Relaxed surfaces of SiB (P63/mmc)

Miller indices refer to the conventional cell with roughly a = 3.0 Å, c = 4.9 Å. A slab's termination, or an adsorbate's site, needn't be the most stable one. Unless it was free, the lattice is the bulk crystal's, which may come from another functional.

A (10-11) slab (28 B and 28 Si atoms), relaxed in r2SCAN with the first 30 atoms held:
56
Lattice="3.1254 0 0 0 11.1676 0 0 0 30.2921" pbc="T T F"
B 1.563 1.017 11.398
B 0 6.601 11.398
Si 1.563 5.096 11.595
Si 0 10.679 11.595
B 0 3.59 11.792
B 1.563 9.174 11.792
Si 0 1.648 12.779
Si 1.563 7.231 12.779
B 1.563 5.289 13.765
B 0 10.873 13.765
Si 0 3.784 13.962
Si 1.563 9.367 13.962
B 1.563 2.278 14.16
B 0 7.862 14.16
Si 1.563 0.336 15.146
Si 0 5.919 15.146
B 0 3.977 16.132
B 1.563 9.561 16.132
Si 1.563 2.471 16.33
Si 0 8.055 16.33
B 0 0.966 16.527
B 1.563 6.55 16.527
Si 1.563 4.607 17.513
Si 0 10.191 17.513
B 1.563 2.665 18.5
B 0 8.249 18.5
Si 0 1.159 18.697
Si 1.563 6.743 18.697
B 0 5.238 18.894
B 1.563 10.822 18.894
Si 0 1.215 6.562
B 1.563 0.249 7.036
Si 0 3.379 7.433
B 1.563 4.806 7.413
B 0 5.375 7.673
Si 1.563 9.803 8.221
B 1.563 7.97 9.043
Si 1.563 0.79 9.228
B 0 2.385 9.161
Si 0 6.693 9.206
B 0 10.476 9.455
Si 1.563 2.815 10.471
Si 0 8.62 10.485
Si 0 3.219 19.807
Si 1.563 9.024 19.821
B 0 1.363 20.837
Si 0 5.146 21.086
B 0 9.453 21.131
Si 1.563 11.049 21.064
B 1.563 3.869 21.249
Si 1.563 2.035 22.071
B 0 6.464 22.619
B 1.563 7.033 22.879
Si 0 8.46 22.86
B 1.563 0.423 23.256
Si 0 10.624 23.73

A (10-11) slab (14 B and 14 Si atoms), relaxed in r2SCAN with the first 12 atoms held:
28
Lattice="3.1254 0 0 1.5627 5.5838 0 0 0 29.3057" pbc="T T F"
B 1.563 5.289 11.595
Si 3.125 3.784 11.792
B 1.563 2.278 11.989
Si 1.563 0.336 12.976
B 3.125 3.977 13.962
Si 1.563 2.471 14.16
B 3.125 0.966 14.357
Si 1.563 4.607 15.343
B 1.563 2.665 16.33
Si 3.125 1.159 16.527
B 3.125 5.238 16.724
Si 3.125 3.295 17.711
Si 3.622 5.43 6.267
B 2.134 4.268 6.724
B 1.224 1.329 7.42
Si 2.723 2.552 7.601
B 2.163 5.48 7.901
B 3.179 3.172 9.529
Si 1.628 4.486 9.573
Si 3.133 1.626 10.834
Si 1.563 0.1 18.844
B 3.125 1.702 18.963
B 1.563 4.583 19.891
Si 1.562 2.467 20.101
Si 1.563 5.413 21.768
B 1.562 1.425 21.916
B 3.125 4.343 22.51
Si 3.125 2.391 22.592
